Relaxed structures: R-3m NaInS2(10-14) on R-3 SbI3(01-12)

2 cells of NaInS2(10-14) on 1 of SbI3(01-12), with [1-210] along [2-1-10]; the film is strained by +3.0% and −2.4% in the plane and +0.2% along its normal. The learned potential PET-MAD placed the film on the substrate, for up to three pairs of terminations. DFT then relaxed up to 6 Å on each side of the interface, with the rest of the substrate held and the rest of the film rigid, and the same atoms of each slab alone.

The interface (24 I, 14 In, 14 Na, 28 S and 8 Sb atoms), relaxed in r2SCAN+rVV10:
88
Lattice="7.4315 0 0 0 8.1366 0 0 0 53.76" pbc="T T F"
I 2.566 1.268 7.272
I 1.199 5.223 7.351
Sb 0.169 7.597 8.293
I 6.172 2.467 9.102
I 5.007 6.396 9.137
Sb 3.89 1.032 9.923
I 2.508 3.516 10.907
I 1.173 7.474 10.894
I 4.919 0.529 12.788
I 6.195 4.684 12.757
Sb 3.716 3.129 13.673
I 2.44 5.783 14.528
I 1.276 1.659 14.608
Sb 0 4.312 15.464
I 6.228 6.912 16.348
I 4.952 2.758 16.379
I 2.479 8.077 18.226
I 1.203 3.923 18.257
Sb 0 6.523 19.141
I 6.156 1.04 19.997
I 4.992 5.052 20.076
Sb 3.716 7.706 20.932
I 2.512 2.169 21.817
I 1.237 6.151 21.848
I 4.951 7.334 23.649
I 6.385 3.207 23.687
Sb 3.872 1.839 24.515
I 2.639 4.494 25.713
I 1.612 0.353 26.011
Sb 0.188 3.142 26.666
I 6.198 5.617 26.885
I 5.276 1.139 27.059
Na 2.548 1.002 29.233
S 0.6 3.27 29.341
S 4.261 3.387 29.761
Na 6.189 1.042 29.942
In 6.095 5.139 29.887
S 0.614 6.869 29.949
S 4.261 6.988 29.985
In 2.471 5.091 30.053
S 6.169 5.133 32.528
Na 0.582 2.901 32.579
Na 4.275 2.92 32.552
S 2.399 5.102 32.61
In 0.579 7.006 32.595
In 4.283 7.009 32.595
S 2.425 0.706 32.668
S 6.154 0.72 32.675
In 2.431 0.744 35.336
In 6.147 0.744 35.336
Na 2.431 4.814 35.338
Na 6.147 4.814 35.338
S 0.572 7.04 35.264
S 4.288 7.04 35.264
S 0.575 2.587 35.414
S 4.29 2.587 35.414
S 2.43 0.793 38.009
S 6.146 0.793 38.009
In 0.573 2.634 38.081
In 4.289 2.634 38.081
Na 0.574 6.703 38.083
Na 4.289 6.703 38.083
S 2.432 4.477 38.159
S 6.148 4.477 38.159
Na 2.431 0.456 40.828
Na 6.147 0.456 40.828
S 0.572 2.682 40.754
S 4.288 2.682 40.754
In 2.431 4.523 40.825
In 6.147 4.523 40.825
S 0.575 6.366 40.904
S 4.29 6.366 40.904
S 2.433 0.144 43.542
S 6.149 0.144 43.542
S 2.431 4.577 43.514
S 6.146 4.577 43.514
Na 0.574 2.373 43.62
Na 4.29 2.373 43.62
In 0.574 6.407 43.589
In 4.29 6.407 43.589
In 2.433 0.314 46.087
In 6.149 0.314 46.087
S 0.574 6.574 46.249
S 4.29 6.574 46.249
Na 2.435 4.264 46.36
Na 6.151 4.264 46.36
S 0.575 2.007 46.5
S 4.291 2.007 46.5

The strained slab of R-3m NaInS2(10-14) alone (14 In, 14 Na and 28 S atoms), relaxed in r2SCAN+rVV10:
56
Lattice="7.4315 0 0 0 8.1366 0 0 0 30.24" pbc="T T F"
S 0.574 3.284 6.702
S 4.29 3.284 6.702
Na 2.432 1.024 6.844
Na 6.147 1.024 6.844
S 0.571 6.854 6.955
S 4.287 6.854 6.955
In 2.431 4.977 7.116
In 6.147 4.977 7.116
Na 0.572 2.915 9.585
Na 4.288 2.915 9.585
In 0.572 7.02 9.614
In 4.288 7.02 9.614
S 2.43 0.712 9.69
S 6.146 0.712 9.69
S 2.429 5.144 9.662
S 6.145 5.144 9.662
S 0.571 7.062 12.302
S 4.287 7.062 12.302
In 2.43 0.766 12.374
In 6.146 0.766 12.374
Na 2.43 4.836 12.377
Na 6.146 4.836 12.377
S 0.574 2.61 12.452
S 4.289 2.61 12.452
S 2.429 0.815 15.047
S 6.145 0.815 15.047
In 0.572 2.656 15.119
In 4.288 2.656 15.119
Na 0.573 6.726 15.122
Na 4.288 6.726 15.122
S 2.431 4.499 15.197
S 6.147 4.499 15.197
S 0.571 2.704 17.792
S 4.287 2.704 17.792
Na 2.43 0.478 17.867
Na 6.146 0.478 17.867
In 2.43 4.545 17.864
In 6.146 4.545 17.864
S 0.574 6.388 17.942
S 4.289 6.388 17.942
S 2.432 0.167 20.58
S 6.148 0.167 20.58
S 2.43 4.599 20.553
S 6.146 4.599 20.553
In 0.573 6.429 20.627
In 4.289 6.429 20.627
Na 0.573 2.396 20.658
Na 4.289 2.396 20.658
In 2.432 0.336 23.126
In 6.148 0.336 23.126
S 0.573 6.596 23.287
S 4.289 6.596 23.287
Na 2.434 4.286 23.398
Na 6.15 4.286 23.398
S 0.574 2.029 23.539
S 4.29 2.029 23.539
